Relaxed point defects in MoRe2C (P3m1)

Each is one defect in a periodic cell, named by the atoms that it adds and removes. Nearby atoms may have rearranged, and its site needn't be the most stable one. Unless it was free, the lattice is the bulk crystal's, which may come from another functional.

Cu in place of one Mo atom (C16CuMo15Re32), relaxed in r2SCAN:
64
Lattice="-8.511 4.9138 0 1.4185 -7.3707 -7.2318 -8.511 4.9138 14.4637" pbc="T T T"
Mo -5.663 -3.245 -5.8
Re -8.498 -1.63 -3.551
Re -7.093 0.804 -3.551
Re -1.445 -4.079 -3.54
Re -5.682 -1.633 -3.548
Re -2.841 -1.626 -3.537
Re -5.673 -3.269 -1.386
Re -2.833 -3.278 -1.376
Re -9.924 -0.819 -1.385
Re -7.096 -0.817 -1.359
Re -4.261 -0.823 -1.386
Re -1.416 -0.821 -1.381
Re -8.508 1.634 -1.385
Re -5.68 1.638 -1.385
C -8.509 -1.636 -0.013
C -5.682 -1.634 -0.016
C -2.833 -1.636 -0.014
C -9.93 0.819 -0.013
C -7.093 0.816 -0.013
C -4.255 0.826 -0.011
C -1.453 0.796 -0.048
C -8.51 3.282 -0.017
Mo -7.099 -0.815 1.434
Mo -4.259 -0.813 1.421
Mo -11.355 1.642 1.434
Mo -5.674 1.637 1.435
Mo -2.807 1.612 1.432
Mo -8.515 1.656 1.427
Mo -9.938 4.128 1.43
Re -8.5 -1.637 3.716
Re -5.663 -1.644 3.708
Re -9.933 0.821 3.687
Re -7.088 0.809 3.716
Re -4.242 0.832 3.679
Re -11.343 3.277 3.694
Re -8.511 3.26 3.692
Re -5.687 3.273 3.695
Re -9.933 4.1 5.847
Re -7.089 -0.821 5.903
Re -11.349 1.639 5.85
Re -8.513 1.64 5.855
Re -5.671 1.637 5.85
Re -12.765 4.095 5.853
C -9.923 0.815 7.217
C -7.09 0.86 7.184
C -14.145 3.253 7.188
C -11.347 3.282 7.218
C -8.517 3.272 7.221
C -5.673 3.271 7.218
C -12.771 5.729 7.215
Cu -15.601 4.093 8.646
Mo -11.335 1.631 8.653
Mo -8.474 1.625 8.664
Mo -12.788 4.07 8.664
Mo -9.928 4.095 8.667
Mo -7.1 4.095 8.653
Mo -14.218 6.542 8.662
Mo -11.365 6.546 8.658
Re -8.516 3.257 10.911
Re -12.752 5.741 10.924
Re -14.183 8.185 10.926
Re -11.351 6.553 13.086
Re -15.602 9.008 13.084
C -14.19 8.186 14.45

Cu in place of one Re atom (C16CuMo16Re31), relaxed in r2SCAN:
64
Lattice="-8.511 4.9138 0 1.4185 -7.3707 -7.2318 -8.511 4.9138 14.4637" pbc="T T T"
Mo -5.671 -3.269 -5.8
Re -1.43 -4.088 -3.536
Re -8.502 -1.61 -3.538
Cu -5.676 -1.637 -3.534
Re -2.849 -1.614 -3.539
Re -7.112 0.797 -3.538
Re -5.675 -3.267 -1.37
Re -2.846 -3.271 -1.384
Re -7.09 -0.821 -1.37
Re -4.264 -0.822 -1.37
Re -1.415 -0.82 -1.386
Re -8.513 1.64 -1.384
Re -5.674 1.628 -1.376
C -8.513 -1.631 -0.029
C -5.679 -1.635 0.012
C -2.841 -1.632 -0.035
C -9.934 0.822 -0.018
C -7.099 0.817 -0.029
C -4.252 0.815 -0.028
C -8.509 3.278 -0.012
Mo -7.105 -0.812 1.432
Mo -4.256 -0.819 1.432
Mo -11.351 1.64 1.428
Mo -8.52 1.645 1.426
Mo -5.671 1.638 1.435
Mo -2.835 1.631 1.426
Mo -9.932 4.095 1.421
Re -8.498 -1.629 3.698
Re -5.663 -1.644 3.699
Re -12.758 0.819 3.694
Re -9.926 0.817 3.698
Re -7.094 0.803 3.698
Re -4.258 0.82 3.695
Re -11.343 3.268 3.694
Re -8.484 3.28 3.693
Re -5.701 3.275 3.693
Re -9.929 -0.818 5.847
Re -8.512 1.637 5.847
Re -5.672 1.636 5.846
Re -11.351 6.553 5.847
Re -7.093 -0.819 5.853
Re -11.348 1.638 5.852
Re -12.76 4.093 5.852
Re -9.921 4.1 5.856
C -8.508 -1.637 7.221
C -9.924 0.816 7.207
C -7.091 0.816 7.221
C -14.182 3.274 7.187
C -11.343 3.277 7.225
C -8.506 3.275 7.204
C -5.681 3.276 7.197
C -12.767 5.729 7.22
Mo -11.339 1.633 8.657
Mo -8.503 1.64 8.658
Mo -15.596 4.091 8.666
Mo -12.77 4.089 8.663
Mo -9.929 4.092 8.666
Mo -7.093 4.096 8.664
Mo -14.186 6.554 8.653
Mo -11.358 6.556 8.658
Re -8.513 3.277 10.927
Re -12.756 5.708 10.925
Re -15.599 9.004 13.084
C -14.184 8.185 14.457

Cu in place of one C atom (C15CuMo16Re32), relaxed in r2SCAN:
64
Lattice="-8.511 4.9138 0 1.4185 -7.3707 -7.2318 -8.511 4.9138 14.4637" pbc="T T T"
Re -4.224 -4.097 -3.525
Re -1.393 -4.105 -3.541
Re -2.817 -1.657 -3.525
Re -5.669 -1.638 -3.513
Re -7.065 0.84 -3.526
Re -5.664 -3.278 -1.384
Re -2.831 -3.275 -1.38
Re -9.925 -0.807 -1.378
Re -7.083 -0.82 -1.381
Re -4.244 -0.82 -1.384
Re -1.4 -0.806 -1.374
Re -8.515 1.635 -1.378
Re -5.669 1.635 -1.371
C -8.503 -1.628 -0.023
C -5.661 -1.641 -0.027
C -2.825 -1.636 -0.028
C -9.933 0.826 -0.03
C -7.094 0.814 -0.022
C -4.249 0.812 -0.035
C -8.487 3.281 -0.02
Mo -5.657 -3.282 1.417
Mo -9.915 -0.785 1.416
Mo -7.08 -0.822 1.417
Mo -4.239 -0.824 1.417
Mo -11.353 1.645 1.407
Mo -8.529 1.616 1.416
Mo -5.659 1.601 1.407
Mo -2.868 1.653 1.411
Mo -9.92 4.102 1.412
Mo -7.086 3.936 1.592
Re -5.679 -1.631 3.662
Re -12.759 0.825 3.688
Re -9.931 0.823 3.689
Re -7.092 0.841 3.674
Re -4.239 0.828 3.685
Re -11.345 3.274 3.688
Re -8.525 3.275 3.713
Re -9.929 5.705 3.706
Re -7.154 -0.779 5.745
Re -12.705 4.133 5.759
Re -9.931 -0.811 5.853
Re -8.515 1.642 5.853
Re -5.672 1.622 5.858
Re -11.362 1.65 5.857
Re -9.921 4.099 5.861
C -8.495 -1.615 7.209
C -9.94 0.83 7.21
C -7.101 0.801 7.209
C -11.359 3.299 7.214
C -8.498 3.28 7.197
C -5.666 3.271 7.204
C -12.755 5.716 7.211
Cu -14.194 3.287 7.373
Mo -8.535 1.664 8.643
Mo -9.886 4.106 8.638
Mo -14.183 6.547 8.644
Mo -11.353 1.645 8.651
Mo -15.756 4.187 8.821
Mo -12.619 4.176 8.824
Re -8.507 3.265 10.918
Re -9.944 5.727 10.906
Re -12.771 5.752 10.945
Re -15.601 8.944 12.991
C -14.207 8.195 14.446
